Relaxed structures from a DFT study of AlMe3 adsorbed on fluorinated rutile SnO2(110), with 4.7 terminal F and 4.7 bridging F per nm²

They can include metastable forms and reference structures, such as a clean host or a free molecule. Learned potentials proposed many of the starting structures, and made any amorphous part.

A slab (AlC3F24H9O84Sn48), relaxed in r2SCAN+rVV10 with the first 78 atoms held:
169
Lattice="11.7086 0 0 4.0184 10.9974 0 0 0 35" pbc="T T F"
F 2.622 1.834 5.001
F 5.241 3.667 5.001
F 7.865 5.499 5.001
F 10.487 7.33 5.001
F 13.108 9.16 5.001
F 4.019 10.996 5
F 7.162 0.92 5.77
F 9.783 2.751 5.77
F 12.404 4.586 5.769
F 3.317 6.419 5.77
F 5.939 8.251 5.77
F 8.559 10.085 5.769
Sn 11.705 0.003 6.897
Sn 2.618 1.837 6.897
Sn 5.239 3.67 6.898
Sn 7.86 5.502 6.898
Sn 10.481 7.336 6.897
Sn 13.102 9.168 6.897
O 9.626 0.186 7.003
O 4.697 1.655 7.011
O 12.247 2.019 7.004
O 7.318 3.487 7.01
O 3.159 3.853 7.006
O 9.939 5.321 7.011
O 5.781 5.686 7.006
O 12.559 7.154 7.012
O 8.402 7.519 7.005
O 3.473 8.987 7.01
O 11.023 9.352 7.005
O 6.094 10.82 7.011
Sn 5.851 0.004 7.1
Sn 8.472 1.837 7.101
Sn 11.093 3.67 7.098
Sn 13.714 5.503 7.1
Sn 4.627 7.336 7.1
Sn 7.248 9.169 7.099
O 7.161 0.921 8.353
O 9.782 2.755 8.352
O 12.402 4.587 8.352
O 3.316 6.42 8.352
O 5.937 8.254 8.352
O 8.558 10.087 8.352
O 11.704 0.006 8.982
O 2.617 1.838 8.983
O 5.239 3.671 8.984
O 7.86 5.503 8.984
O 10.481 7.336 8.983
O 13.102 9.17 8.983
Sn 1.308 0.92 10.277
Sn 3.929 2.753 10.277
Sn 6.55 4.586 10.278
Sn 9.171 6.419 10.278
Sn 11.792 8.252 10.277
Sn 14.413 10.085 10.277
O 9.217 0.771 10.363
Sn 7.162 0.921 10.416
O 5.106 1.071 10.364
O 11.839 2.604 10.364
Sn 9.783 2.753 10.415
O 7.727 2.903 10.363
O 2.751 4.437 10.364
Sn 12.404 4.586 10.414
O 10.348 4.736 10.364
O 5.373 6.27 10.362
Sn 3.317 6.42 10.415
O 12.969 6.569 10.362
O 7.994 8.103 10.363
Sn 5.938 8.252 10.415
O 3.882 8.402 10.363
O 10.614 9.936 10.362
Sn 8.559 10.085 10.415
O 6.503 10.235 10.362
O 11.706 0.004 11.594
O 2.618 1.837 11.595
O 5.239 3.671 11.595
O 7.86 5.504 11.595
O 10.482 7.336 11.595
O 13.102 9.169 11.594
O 7.16 0.92 12.452
O 9.792 2.76 12.459
O 12.406 4.588 12.464
O 3.317 6.42 12.464
O 5.938 8.252 12.465
O 8.55 10.079 12.46
Sn 11.705 0.004 13.631
Sn 2.617 1.837 13.63
Sn 5.24 3.671 13.629
Sn 7.86 5.503 13.631
Sn 10.482 7.336 13.631
Sn 13.103 9.169 13.629
O 9.649 0.155 13.699
O 4.675 1.687 13.702
Sn 8.478 1.841 13.745
O 12.27 1.986 13.71
O 7.297 3.519 13.699
O 3.185 3.818 13.713
O 9.917 5.354 13.71
O 5.806 5.651 13.711
O 12.537 7.188 13.711
O 8.426 7.485 13.712
O 3.449 9.021 13.71
O 11.046 9.32 13.702
O 6.07 10.852 13.711
Sn 5.844 -0.001 13.751
Sn 11.098 3.673 13.778
Sn 13.716 5.504 13.778
Sn 4.627 7.336 13.778
Sn 7.245 9.166 13.783
O 7.163 0.923 15.046
O 9.773 2.748 15.081
O 12.403 4.587 15.088
O 3.317 6.42 15.086
O 5.937 8.253 15.09
O 8.567 10.091 15.087
O 11.693 0.013 15.714
O 2.625 1.826 15.71
O 5.253 3.656 15.71
O 7.867 5.487 15.714
O 10.477 7.347 15.712
O 13.095 9.184 15.711
Sn 3.926 2.757 16.947
Sn 1.307 0.919 16.958
Sn 6.547 4.59 16.96
Sn 9.172 6.42 16.958
Sn 11.797 8.25 16.954
Sn 14.415 10.08 16.962
O 9.216 0.733 17.117
Sn 7.161 0.92 17.079
O 5.107 1.109 17.103
O 11.858 2.569 17.082
Sn 9.789 2.755 17.148
O 7.691 2.916 17.123
O 2.774 4.404 17.069
O 10.322 4.764 17.084
O 5.397 6.237 17.075
O 12.947 6.602 17.075
O 8.021 8.074 17.083
O 3.859 8.434 17.079
O 10.653 9.924 17.105
O 6.485 10.269 17.085
Sn 12.407 4.588 17.166
Sn 3.317 6.419 17.165
Sn 5.937 8.251 17.169
Sn 8.557 10.083 17.163
F 11.697 0.011 18.302
F 2.629 1.834 18.297
F 5.233 3.665 18.304
F 7.867 5.491 18.305
F 10.484 7.347 18.298
F 13.097 9.171 18.306
F 7.125 0.91 19.116
F 9.737 2.717 19.066
F 12.392 4.574 19.071
F 3.32 6.406 19.07
F 5.953 8.255 19.073
F 8.617 10.124 19.074
H 8.072 3.596 20.326
H 6.274 3.58 20.622
H 9.972 0.702 20.675
Al 7.502 1.283 20.854
C 7.254 3.284 20.988
H 13.067 10.26 21.104
C 9.137 0.339 21.282
H 4.896 1.201 21.339
H 9.768 10.617 21.505
C 5.758 0.684 21.749
H 7.413 3.628 22.008
H 9.43 0.46 22.328
H 5.897 0.881 22.81

A slab (AlC3F24H9O84Sn48), relaxed in r2SCAN+rVV10 with the first 78 atoms held:
169
Lattice="11.7086 0 0 4.0184 10.9974 0 0 0 35" pbc="T T F"
F 2.622 1.834 5.001
F 5.241 3.667 5.001
F 7.865 5.499 5.001
F 10.487 7.33 5.001
F 13.108 9.16 5.001
F 4.019 10.996 5
F 7.162 0.92 5.77
F 9.783 2.751 5.77
F 12.404 4.586 5.769
F 3.317 6.419 5.77
F 5.939 8.251 5.77
F 8.559 10.085 5.769
Sn 11.705 0.003 6.897
Sn 2.618 1.837 6.897
Sn 5.239 3.67 6.898
Sn 7.86 5.502 6.898
Sn 10.481 7.336 6.897
Sn 13.102 9.168 6.897
O 9.626 0.186 7.003
O 4.697 1.655 7.011
O 12.247 2.019 7.004
O 7.318 3.487 7.01
O 3.159 3.853 7.006
O 9.939 5.321 7.011
O 5.781 5.686 7.006
O 12.559 7.154 7.012
O 8.402 7.519 7.005
O 3.473 8.987 7.01
O 11.023 9.352 7.005
O 6.094 10.82 7.011
Sn 5.851 0.004 7.1
Sn 8.472 1.837 7.101
Sn 11.093 3.67 7.098
Sn 13.714 5.503 7.1
Sn 4.627 7.336 7.1
Sn 7.248 9.169 7.099
O 7.161 0.921 8.353
O 9.782 2.755 8.352
O 12.402 4.587 8.352
O 3.316 6.42 8.352
O 5.937 8.254 8.352
O 8.558 10.087 8.352
O 11.704 0.006 8.982
O 2.617 1.838 8.983
O 5.239 3.671 8.984
O 7.86 5.503 8.984
O 10.481 7.336 8.983
O 13.102 9.17 8.983
Sn 1.308 0.92 10.277
Sn 3.929 2.753 10.277
Sn 6.55 4.586 10.278
Sn 9.171 6.419 10.278
Sn 11.792 8.252 10.277
Sn 14.413 10.085 10.277
O 9.217 0.771 10.363
Sn 7.162 0.921 10.416
O 5.106 1.071 10.364
O 11.839 2.604 10.364
Sn 9.783 2.753 10.415
O 7.727 2.903 10.363
O 2.751 4.437 10.364
Sn 12.404 4.586 10.414
O 10.348 4.736 10.364
O 5.373 6.27 10.362
Sn 3.317 6.42 10.415
O 12.969 6.569 10.362
O 7.994 8.103 10.363
Sn 5.938 8.252 10.415
O 3.882 8.402 10.363
O 10.614 9.936 10.362
Sn 8.559 10.085 10.415
O 6.503 10.235 10.362
O 11.706 0.004 11.594
O 2.618 1.837 11.595
O 5.239 3.671 11.595
O 7.86 5.504 11.595
O 10.482 7.336 11.595
O 13.102 9.169 11.594
O 7.163 0.922 12.452
O 9.791 2.76 12.46
O 12.404 4.588 12.465
O 3.316 6.42 12.464
O 5.935 8.252 12.464
O 8.55 10.079 12.459
Sn 11.706 0.005 13.629
Sn 2.618 1.838 13.632
Sn 5.238 3.671 13.63
Sn 7.86 5.503 13.631
Sn 10.481 7.336 13.631
Sn 13.102 9.169 13.628
Sn 5.845 0.001 13.744
O 9.649 0.155 13.701
O 4.675 1.686 13.7
O 12.271 1.987 13.711
O 7.296 3.52 13.702
O 3.184 3.818 13.71
O 9.916 5.354 13.712
O 5.805 5.651 13.711
O 12.536 7.188 13.711
O 8.425 7.486 13.71
O 3.448 9.021 13.712
O 11.045 9.32 13.699
O 6.071 10.852 13.71
Sn 8.48 1.843 13.751
Sn 11.097 3.673 13.782
Sn 13.715 5.503 13.777
Sn 4.625 7.335 13.779
Sn 7.244 9.166 13.778
O 7.16 0.919 15.045
O 9.775 2.749 15.087
O 12.404 4.587 15.09
O 3.316 6.419 15.086
O 5.938 8.252 15.088
O 8.568 10.092 15.081
O 11.698 0.016 15.71
O 2.631 1.828 15.715
O 5.246 3.655 15.711
O 7.864 5.492 15.712
O 10.474 7.351 15.714
O 13.088 9.183 15.71
Sn 14.415 10.082 16.947
Sn 1.307 0.923 16.958
Sn 3.927 2.759 16.962
Sn 6.544 4.589 16.954
Sn 9.17 6.419 16.958
Sn 11.795 8.249 16.959
O 9.217 0.732 17.102
Sn 7.163 0.921 17.078
O 5.107 1.109 17.117
O 11.857 2.57 17.085
O 7.688 2.915 17.105
O 2.774 4.405 17.079
O 10.321 4.765 17.083
O 5.394 6.238 17.075
O 12.945 6.602 17.075
O 8.019 8.075 17.083
O 3.859 8.435 17.069
O 10.65 9.923 17.122
Sn 8.553 10.084 17.147
O 6.484 10.27 17.081
Sn 9.785 2.756 17.163
Sn 12.405 4.588 17.169
Sn 3.316 6.42 17.165
Sn 5.935 8.251 17.166
F 11.694 0.007 18.296
F 2.626 1.83 18.302
F 5.244 3.669 18.306
F 7.858 5.492 18.298
F 10.475 7.348 18.305
F 13.108 9.175 18.304
F 7.201 0.926 19.116
F 9.724 2.715 19.074
F 12.388 4.584 19.073
F 3.313 6.432 19.07
F 5.95 8.265 19.071
F 8.604 10.121 19.066
H 10.251 9.239 20.337
H 4.346 1.156 20.649
H 12.05 9.255 20.626
Al 6.809 0.557 20.852
C 11.071 9.553 20.994
H 5.276 2.589 21.088
C 5.177 1.513 21.265
H 9.411 0.623 21.358
H 8.569 2.212 21.507
C 8.55 1.149 21.757
H 10.916 9.215 22.017
H 4.872 1.393 22.308
H 8.4 0.96 22.819

A slab (AlC3F24H9O84Sn48), relaxed in r2SCAN+rVV10 with the first 78 atoms held:
169
Lattice="11.7086 0 0 4.0184 10.9974 0 0 0 35" pbc="T T F"
F 2.622 1.834 5.001
F 5.241 3.667 5.001
F 7.865 5.499 5.001
F 10.487 7.33 5.001
F 13.108 9.16 5.001
F 4.019 10.996 5
F 7.162 0.92 5.77
F 9.783 2.751 5.77
F 12.404 4.586 5.769
F 3.317 6.419 5.77
F 5.939 8.251 5.77
F 8.559 10.085 5.769
Sn 11.705 0.003 6.897
Sn 2.618 1.837 6.897
Sn 5.239 3.67 6.898
Sn 7.86 5.502 6.898
Sn 10.481 7.336 6.897
Sn 13.102 9.168 6.897
O 9.626 0.186 7.003
O 4.697 1.655 7.011
O 12.247 2.019 7.004
O 7.318 3.487 7.01
O 3.159 3.853 7.006
O 9.939 5.321 7.011
O 5.781 5.686 7.006
O 12.559 7.154 7.012
O 8.402 7.519 7.005
O 3.473 8.987 7.01
O 11.023 9.352 7.005
O 6.094 10.82 7.011
Sn 5.851 0.004 7.1
Sn 8.472 1.837 7.101
Sn 11.093 3.67 7.098
Sn 13.714 5.503 7.1
Sn 4.627 7.336 7.1
Sn 7.248 9.169 7.099
O 7.161 0.921 8.353
O 9.782 2.755 8.352
O 12.402 4.587 8.352
O 3.316 6.42 8.352
O 5.937 8.254 8.352
O 8.558 10.087 8.352
O 11.704 0.006 8.982
O 2.617 1.838 8.983
O 5.239 3.671 8.984
O 7.86 5.503 8.984
O 10.481 7.336 8.983
O 13.102 9.17 8.983
Sn 1.308 0.92 10.277
Sn 3.929 2.753 10.277
Sn 6.55 4.586 10.278
Sn 9.171 6.419 10.278
Sn 11.792 8.252 10.277
Sn 14.413 10.085 10.277
O 9.217 0.771 10.363
Sn 7.162 0.921 10.416
O 5.106 1.071 10.364
O 11.839 2.604 10.364
Sn 9.783 2.753 10.415
O 7.727 2.903 10.363
O 2.751 4.437 10.364
Sn 12.404 4.586 10.414
O 10.348 4.736 10.364
O 5.373 6.27 10.362
Sn 3.317 6.42 10.415
O 12.969 6.569 10.362
O 7.994 8.103 10.363
Sn 5.938 8.252 10.415
O 3.882 8.402 10.363
O 10.614 9.936 10.362
Sn 8.559 10.085 10.415
O 6.503 10.235 10.362
O 11.706 0.004 11.594
O 2.618 1.837 11.595
O 5.239 3.671 11.595
O 7.86 5.504 11.595
O 10.482 7.336 11.595
O 13.102 9.169 11.594
O 7.162 0.921 12.464
O 9.781 2.752 12.464
O 12.395 4.58 12.458
O 3.319 6.421 12.452
O 5.947 8.258 12.46
O 8.559 10.086 12.465
Sn 11.706 0.004 13.63
Sn 2.618 1.837 13.631
Sn 5.239 3.67 13.629
Sn 7.861 5.503 13.63
Sn 10.482 7.336 13.632
Sn 13.102 9.169 13.629
O 9.65 0.151 13.711
O 4.673 1.689 13.711
O 12.271 1.986 13.71
O 7.294 3.522 13.713
O 3.182 3.821 13.699
O 9.917 5.353 13.71
Sn 13.71 5.499 13.744
O 5.804 5.654 13.702
O 12.539 7.184 13.699
O 8.427 7.485 13.711
O 3.451 9.018 13.701
O 11.048 9.317 13.71
O 6.071 10.852 13.712
Sn 5.852 0.004 13.778
Sn 8.471 1.836 13.779
Sn 11.09 3.667 13.778
Sn 4.635 7.341 13.751
Sn 7.252 9.171 13.783
O 3.316 6.417 15.045
O 7.162 0.919 15.086
O 9.784 2.753 15.088
O 12.414 4.593 15.081
O 5.93 8.247 15.087
O 8.56 10.085 15.09
O 2.612 1.852 15.714
O 5.226 3.683 15.71
O 7.854 5.514 15.71
O 10.495 7.326 15.715
O 13.111 9.153 15.711
O 4.021 10.989 15.712
Sn 6.553 4.582 16.948
Sn 1.307 0.919 16.957
Sn 3.933 2.749 16.959
Sn 9.172 6.421 16.958
Sn 11.792 8.257 16.962
Sn 14.409 10.087 16.954
O 9.241 0.738 17.075
O 5.083 1.103 17.076
O 11.866 2.576 17.083
O 7.705 2.936 17.07
O 2.788 4.424 17.122
Sn 12.399 4.585 17.147
O 10.33 4.771 17.082
O 5.373 6.23 17.102
Sn 3.319 6.419 17.078
O 12.972 6.607 17.117
O 8.013 8.068 17.086
O 3.844 8.412 17.105
O 10.639 9.903 17.079
O 6.477 10.263 17.084
Sn 7.162 0.92 17.166
Sn 9.781 2.751 17.167
Sn 5.941 8.253 17.163
Sn 8.561 10.086 17.17
F 2.613 1.848 18.305
F 5.245 3.675 18.304
F 7.85 5.505 18.297
F 10.491 7.328 18.303
F 13.109 9.167 18.306
F 15.723 10.99 18.298
F 7.16 0.932 19.07
F 9.797 2.765 19.071
F 12.45 4.623 19.066
F 3.356 6.425 19.116
F 5.881 8.212 19.074
F 8.545 10.081 19.074
H 2.379 3.741 20.353
H 4.181 3.76 20.619
H 12.208 6.65 20.667
Al 2.966 6.059 20.852
C 3.207 4.058 20.999
H 13.139 8.091 21.078
C 13.045 7.018 21.269
H 5.569 6.122 21.355
H 4.729 7.713 21.504
C 4.709 6.65 21.755
H 3.067 3.723 22.025
H 12.752 6.91 22.317
H 4.56 6.462 22.817

A slab (AlC3F24H9O84Sn48), relaxed in r2SCAN+rVV10 with the first 78 atoms held:
169
Lattice="11.7086 0 0 4.0184 10.9974 0 0 0 35" pbc="T T F"
F 2.622 1.834 5.001
F 5.241 3.667 5.001
F 7.865 5.499 5.001
F 10.487 7.33 5.001
F 13.108 9.16 5.001
F 4.019 10.996 5
F 7.162 0.92 5.77
F 9.783 2.751 5.77
F 12.404 4.586 5.769
F 3.317 6.419 5.77
F 5.939 8.251 5.77
F 8.559 10.085 5.769
Sn 11.705 0.003 6.897
Sn 2.618 1.837 6.897
Sn 5.239 3.67 6.898
Sn 7.86 5.502 6.898
Sn 10.481 7.336 6.897
Sn 13.102 9.168 6.897
O 9.626 0.186 7.003
O 4.697 1.655 7.011
O 12.247 2.019 7.004
O 7.318 3.487 7.01
O 3.159 3.853 7.006
O 9.939 5.321 7.011
O 5.781 5.686 7.006
O 12.559 7.154 7.012
O 8.402 7.519 7.005
O 3.473 8.987 7.01
O 11.023 9.352 7.005
O 6.094 10.82 7.011
Sn 5.851 0.004 7.1
Sn 8.472 1.837 7.101
Sn 11.093 3.67 7.098
Sn 13.714 5.503 7.1
Sn 4.627 7.336 7.1
Sn 7.248 9.169 7.099
O 7.161 0.921 8.353
O 9.782 2.755 8.352
O 12.402 4.587 8.352
O 3.316 6.42 8.352
O 5.937 8.254 8.352
O 8.558 10.087 8.352
O 11.704 0.006 8.982
O 2.617 1.838 8.983
O 5.239 3.671 8.984
O 7.86 5.503 8.984
O 10.481 7.336 8.983
O 13.102 9.17 8.983
Sn 1.308 0.92 10.277
Sn 3.929 2.753 10.277
Sn 6.55 4.586 10.278
Sn 9.171 6.419 10.278
Sn 11.792 8.252 10.277
Sn 14.413 10.085 10.277
O 9.217 0.771 10.363
Sn 7.162 0.921 10.416
O 5.106 1.071 10.364
O 11.839 2.604 10.364
Sn 9.783 2.753 10.415
O 7.727 2.903 10.363
O 2.751 4.437 10.364
Sn 12.404 4.586 10.414
O 10.348 4.736 10.364
O 5.373 6.27 10.362
Sn 3.317 6.42 10.415
O 12.969 6.569 10.362
O 7.994 8.103 10.363
Sn 5.938 8.252 10.415
O 3.882 8.402 10.363
O 10.614 9.936 10.362
Sn 8.559 10.085 10.415
O 6.503 10.235 10.362
O 11.706 0.004 11.594
O 2.618 1.837 11.595
O 5.239 3.671 11.595
O 7.86 5.504 11.595
O 10.482 7.336 11.595
O 13.102 9.169 11.594
O 7.162 0.92 12.466
O 9.774 2.747 12.46
O 12.403 4.585 12.451
O 3.326 6.425 12.459
O 5.94 8.254 12.464
O 8.559 10.085 12.464
Sn 11.706 0.003 13.629
Sn 2.619 1.837 13.628
Sn 5.24 3.669 13.631
Sn 7.861 5.503 13.631
Sn 10.482 7.335 13.63
Sn 13.103 9.168 13.631
O 9.65 0.152 13.711
O 4.674 1.688 13.711
O 12.27 1.986 13.702
O 7.295 3.52 13.711
O 3.183 3.821 13.7
O 9.918 5.351 13.702
Sn 2.012 5.506 13.743
O 5.805 5.652 13.711
O 12.54 7.184 13.699
O 8.428 7.483 13.712
O 3.45 9.018 13.709
O 11.048 9.316 13.711
O 6.071 10.853 13.712
Sn 5.851 0.003 13.778
Sn 8.47 1.834 13.783
Sn 11.087 3.664 13.75
Sn 4.632 7.338 13.779
Sn 7.251 9.169 13.779
O 12.407 4.586 15.045
O 7.162 0.919 15.091
O 9.792 2.758 15.087
O 3.308 6.412 15.08
O 5.939 8.25 15.088
O 8.561 10.084 15.086
O 11.698 0.013 15.71
O 2.611 1.853 15.71
O 5.229 3.68 15.714
O 7.871 5.493 15.713
O 10.495 7.321 15.712
O 13.108 9.151 15.714
Sn 1.311 0.915 16.948
Sn 3.933 2.747 16.959
Sn 6.552 4.585 16.958
Sn 9.172 6.423 16.954
Sn 11.789 8.253 16.963
Sn 14.413 10.084 16.958
O 9.245 0.74 17.085
O 5.084 1.102 17.076
O 11.877 2.589 17.101
O 7.71 2.937 17.084
O 2.753 4.397 17.121
Sn 12.405 4.583 17.078
O 10.352 4.774 17.106
O 5.391 6.234 17.083
Sn 3.321 6.422 17.147
O 12.934 6.578 17.118
O 8.018 8.069 17.075
O 3.856 8.43 17.081
O 10.639 9.901 17.079
O 6.481 10.265 17.07
Sn 7.162 0.918 17.17
Sn 9.782 2.75 17.163
Sn 5.941 8.252 17.167
Sn 8.56 10.084 17.166
F 11.708 0.013 18.296
F 2.612 1.832 18.304
F 5.231 3.678 18.305
F 7.873 5.499 18.298
F 10.482 7.328 18.307
F 13.108 9.156 18.303
F 7.171 0.932 19.074
F 9.841 2.792 19.074
F 12.388 4.546 19.116
F 3.269 6.387 19.066
F 5.924 8.242 19.071
F 8.55 10.09 19.07
H 3.534 4.549 20.352
H 2.905 2.861 20.622
H 13.143 7.307 20.654
Al 12.865 4.787 20.852
C 2.954 3.879 20.999
H 11.477 6.923 21.086
C 12.52 6.647 21.266
H 11.93 2.362 21.383
H 10.706 3.686 21.49
C 11.711 3.356 21.761
H 3.32 3.899 22.024
H 12.733 6.89 22.311
H 11.925 3.454 22.823

A slab (AlC3F24H9O84Sn48), relaxed in r2SCAN+rVV10 with the first 78 atoms held:
169
Lattice="11.7086 0 0 4.0184 10.9974 0 0 0 35" pbc="T T F"
F 2.622 1.834 5.001
F 5.241 3.667 5.001
F 7.865 5.499 5.001
F 10.487 7.33 5.001
F 13.108 9.16 5.001
F 4.019 10.996 5
F 7.162 0.92 5.77
F 9.783 2.751 5.77
F 12.404 4.586 5.769
F 3.317 6.419 5.77
F 5.939 8.251 5.77
F 8.559 10.085 5.769
Sn 11.705 0.003 6.897
Sn 2.618 1.837 6.897
Sn 5.239 3.67 6.898
Sn 7.86 5.502 6.898
Sn 10.481 7.336 6.897
Sn 13.102 9.168 6.897
O 9.626 0.186 7.003
O 4.697 1.655 7.011
O 12.247 2.019 7.004
O 7.318 3.487 7.01
O 3.159 3.853 7.006
O 9.939 5.321 7.011
O 5.781 5.686 7.006
O 12.559 7.154 7.012
O 8.402 7.519 7.005
O 3.473 8.987 7.01
O 11.023 9.352 7.005
O 6.094 10.82 7.011
Sn 5.851 0.004 7.1
Sn 8.472 1.837 7.101
Sn 11.093 3.67 7.098
Sn 13.714 5.503 7.1
Sn 4.627 7.336 7.1
Sn 7.248 9.169 7.099
O 7.161 0.921 8.353
O 9.782 2.755 8.352
O 12.402 4.587 8.352
O 3.316 6.42 8.352
O 5.937 8.254 8.352
O 8.558 10.087 8.352
O 11.704 0.006 8.982
O 2.617 1.838 8.983
O 5.239 3.671 8.984
O 7.86 5.503 8.984
O 10.481 7.336 8.983
O 13.102 9.17 8.983
Sn 1.308 0.92 10.277
Sn 3.929 2.753 10.277
Sn 6.55 4.586 10.278
Sn 9.171 6.419 10.278
Sn 11.792 8.252 10.277
Sn 14.413 10.085 10.277
O 9.217 0.771 10.363
Sn 7.162 0.921 10.416
O 5.106 1.071 10.364
O 11.839 2.604 10.364
Sn 9.783 2.753 10.415
O 7.727 2.903 10.363
O 2.751 4.437 10.364
Sn 12.404 4.586 10.414
O 10.348 4.736 10.364
O 5.373 6.27 10.362
Sn 3.317 6.42 10.415
O 12.969 6.569 10.362
O 7.994 8.103 10.363
Sn 5.938 8.252 10.415
O 3.882 8.402 10.363
O 10.614 9.936 10.362
Sn 8.559 10.085 10.415
O 6.503 10.235 10.362
O 11.706 0.004 11.594
O 2.618 1.837 11.595
O 5.239 3.671 11.595
O 7.86 5.504 11.595
O 10.482 7.336 11.595
O 13.102 9.169 11.594
O 7.146 0.91 12.45
O 9.798 2.765 12.449
O 12.42 4.598 12.469
O 3.319 6.419 12.475
O 5.939 8.25 12.475
O 8.544 10.074 12.47
Sn 11.706 0.005 13.631
Sn 2.617 1.837 13.636
Sn 5.237 3.669 13.628
Sn 7.862 5.505 13.627
Sn 10.483 7.337 13.635
Sn 13.103 9.169 13.632
O 9.646 0.159 13.712
O 4.674 1.684 13.724
Sn 8.471 1.838 13.697
O 12.269 1.99 13.727
O 7.297 3.517 13.713
O 3.184 3.818 13.744
O 9.92 5.353 13.725
O 12.538 7.189 13.741
O 8.428 7.484 13.745
O 3.447 9.024 13.745
O 11.045 9.322 13.728
O 6.069 10.853 13.742
Sn 11.112 3.684 13.753
Sn 2.011 5.507 13.799
O 5.808 5.647 13.751
Sn 4.627 7.336 13.789
Sn 7.243 9.165 13.8
Sn 9.851 10.99 13.756
O 7.175 0.934 15.049
O 9.767 2.746 15.045
O 12.389 4.581 15.124
O 3.316 6.422 15.117
O 5.936 8.254 15.116
O 8.57 10.097 15.126
O 11.676 0.042 15.739
O 2.618 1.831 15.742
O 5.264 3.622 15.732
O 7.895 5.462 15.731
O 10.489 7.337 15.742
O 13.078 9.209 15.74
Sn 6.538 4.602 16.945
Sn 1.309 0.912 16.987
Sn 3.922 2.757 16.984
Sn 9.793 2.758 17.047
Sn 9.171 6.426 16.978
Sn 11.8 8.249 16.989
Sn 14.424 10.07 16.975
Sn 7.154 0.917 17.055
O 2.771 4.403 17.13
O 5.394 6.238 17.1
O 12.948 6.6 17.141
O 8.02 8.072 17.126
O 3.863 8.43 17.126
O 6.482 10.264 17.141
O 9.226 0.76 17.24
O 5.121 1.116 17.199
O 11.826 2.56 17.185
O 7.718 2.921 17.244
Sn 12.409 4.591 17.207
O 10.299 4.737 17.193
Sn 3.319 6.419 17.195
Sn 5.938 8.249 17.195
O 10.663 9.936 17.192
Sn 8.554 10.081 17.208
F 2.617 1.838 18.345
F 5.262 3.675 18.349
F 7.848 5.485 18.348
F 10.479 7.335 18.345
F 11.684 0.009 18.355
F 13.107 9.191 18.356
F 12.338 4.546 19.128
F 3.341 6.391 19.111
F 5.962 8.215 19.111
F 8.618 10.117 19.128
F 7.336 1.051 19.287
F 9.637 2.632 19.269
H 7.464 3.521 19.822
Al 8.518 1.805 20.261
C 7.294 3.707 20.899
H 6.296 4.148 20.869
H 8.356 5.572 20.948
H 7.128 2.788 21.494
H 9.352 4.218 21.461
C 8.343 4.633 21.5
H 9.876 0.154 21.553
C 9.162 0.934 21.832
H 8.354 0.453 22.387
H 9.677 1.623 22.503
H 8.105 4.847 22.54
